Relaxed structures: Sc2TaRh9

One point defect at a time was put into Sc2TaRh9: Sc vacancy; Rh vacancy (site 4 of 4). The perfect cell has 48 atoms. Its lattice was held, and the atoms relaxed.

Sc2TaRh9 (P4/mmm), relaxed in r2SCAN:
{"group": "P4/mmm", "cell": {"a": 3.885, "c": 11.67}, "sites": [["Rh", "1c", 0.5, 0.5, 0], ["Rh", "2e", 0, 0.5, 0.5], ["Rh", "2h", 0.5, 0.5, 0.3325], ["Rh", "4i", 0, 0.5, 0.1613], ["Sc", "2g", 0, 0, 0.3325], ["Ta", "1a", 0, 0, 0]]}

Sc2TaRh9 (P4/mmm), relaxed in PBEsol:
{"group": "P4/mmm", "cell": {"a": 3.862, "c": 11.606}, "sites": [["Rh", "1c", 0.5, 0.5, 0], ["Rh", "2e", 0, 0.5, 0.5], ["Rh", "2h", 0.5, 0.5, 0.3325], ["Rh", "4i", 0, 0.5, 0.1619], ["Sc", "2g", 0, 0, 0.3327], ["Ta", "1a", 0, 0, 0]]}

A neutral Sc vacancy in Sc2TaRh9 (P4/mmm), 48-atom cell, relaxed in r2SCAN:
{"group": "I4mm", "cell": {"a": 7.769, "c": 23.339}, "sites": [["Rh", "8c", 0.2415, 0.2415, 0.1659], ["Rh", "8c", 0.2497, 0.2497, 0.0006], ["Rh", "8c", 0.2498, 0.2498, 0.3335], ["Rh", "8d", 0, 0.2392, 0.2465], ["Rh", "8d", 0, 0.2447, 0.0826], ["Rh", "8d", 0, 0.2485, 0.5815], ["Rh", "8d", 0, 0.2497, 0.7496], ["Rh", "8d", 0, 0.2511, 0.4199], ["Rh", "8d", 0, 0.2513, 0.9194], ["Sc", "2a", 0, 0, 0.3357], ["Sc", "2a", 0, 0, 0.6675], ["Sc", "2a", 0, 0, 0.834], ["Sc", "4b", 0, 0.5, 0.1665], ["Sc", "4b", 0, 0.5, 0.3311], ["Ta", "2a", 0, 0, 0.499], ["Ta", "2a", 0, 0, 0.9984], ["Ta", "4b", 0, 0.5, 0.003]]}

A neutral Sc vacancy in Sc2TaRh9 (P4/mmm), 48-atom cell, relaxed in PBEsol:
{"group": "I4mm", "cell": {"a": 7.723, "c": 23.211}, "sites": [["Rh", "8c", 0.2412, 0.2412, 0.1659], ["Rh", "8c", 0.2498, 0.2498, 0.0006], ["Rh", "8c", 0.2499, 0.2499, 0.3335], ["Rh", "8d", 0, 0.2394, 0.2466], ["Rh", "8d", 0, 0.2446, 0.0829], ["Rh", "8d", 0, 0.2486, 0.5818], ["Rh", "8d", 0, 0.2497, 0.7496], ["Rh", "8d", 0, 0.2509, 0.4195], ["Rh", "8d", 0, 0.2512, 0.9191], ["Sc", "2a", 0, 0, 0.3354], ["Sc", "2a", 0, 0, 0.6675], ["Sc", "2a", 0, 0, 0.8339], ["Sc", "4b", 0, 0.5, 0.1665], ["Sc", "4b", 0, 0.5, 0.3312], ["Ta", "2a", 0, 0, 0.4992], ["Ta", "2a", 0, 0, 0.9986], ["Ta", "4b", 0, 0.5, 0.0027]]}

A neutral Rh vacancy (site 4 of 4) in Sc2TaRh9 (P4/mmm), 48-atom cell, relaxed in r2SCAN:
{"group": "Imm2", "cell": {"a": 7.769, "b": 7.769, "c": 23.339}, "sites": [["Rh", "2a", 0, 0, 0.0009], ["Rh", "2a", 0, 0, 0.1699], ["Rh", "2a", 0, 0, 0.4993], ["Rh", "2a", 0, 0, 0.6689], ["Rh", "2a", 0, 0, 0.8313], ["Rh", "2b", 0, 0.5, 0.1707], ["Rh", "2b", 0, 0.5, 0.3297], ["Rh", "2b", 0, 0.5, 0.4996], ["Rh", "2b", 0, 0.5, 0.6703], ["Rh", "2b", 0, 0.5, 0.831], ["Rh", "2b", 0, 0.5, 0.9989], ["Rh", "4d", 0, 0.2451, 0.2517], ["Rh", "4d", 0, 0.25, 0.75], ["Rh", "4d", 0, 0.251, 0.5836], ["Rh", "4d", 0, 0.2513, 0.0841], ["Rh", "4d", 0, 0.2537, 0.9168], ["Rh", "4d", 0, 0.2565, 0.415], ["Rh", "8e", 0.2482, 0.2524, 0.3307], ["Rh", "8e", 0.2496, 0.2522, 0.9998], ["Rh", "8e", 0.2499, 0.2494, 0.1697], ["Sc", "4c", 0.2401, 0, 0.4133], ["Sc", "4c", 0.2456, 0, 0.9174], ["Sc", "4c", 0.2496, 0.5, 0.0839], ["Sc", "4c", 0.25, 0, 0.0836], ["Ta", "4c", 0.2476, 0, 0.7491], ["Ta", "4c", 0.249, 0, 0.2505]]}

A neutral Rh vacancy (site 4 of 4) in Sc2TaRh9 (P4/mmm), 48-atom cell, relaxed in PBEsol:
{"group": "Imm2", "cell": {"a": 7.723, "b": 7.723, "c": 23.211}, "sites": [["Rh", "2a", 0, 0, 0.0008], ["Rh", "2a", 0, 0, 0.1696], ["Rh", "2a", 0, 0, 0.4994], ["Rh", "2a", 0, 0, 0.6687], ["Rh", "2a", 0, 0, 0.8315], ["Rh", "2b", 0, 0.5, 0.1702], ["Rh", "2b", 0, 0.5, 0.3301], ["Rh", "2b", 0, 0.5, 0.4997], ["Rh", "2b", 0, 0.5, 0.6702], ["Rh", "2b", 0, 0.5, 0.8313], ["Rh", "2b", 0, 0.5, 0.9988], ["Rh", "4d", 0, 0.2462, 0.2515], ["Rh", "4d", 0, 0.2502, 0.75], ["Rh", "4d", 0, 0.251, 0.5837], ["Rh", "4d", 0, 0.2511, 0.084], ["Rh", "4d", 0, 0.2539, 0.9167], ["Rh", "4d", 0, 0.2567, 0.4152], ["Rh", "8e", 0.2482, 0.2526, 0.331], ["Rh", "8e", 0.2496, 0.2524, 0.9998], ["Rh", "8e", 0.2499, 0.2494, 0.1694], ["Sc", "4c", 0.2391, 0, 0.4132], ["Sc", "4c", 0.2456, 0, 0.9174], ["Sc", "4c", 0.2496, 0.5, 0.0839], ["Sc", "4c", 0.25, 0.5, 0.5835], ["Ta", "4c", 0.248, 0, 0.7492], ["Ta", "4c", 0.2486, 0, 0.2507]]}
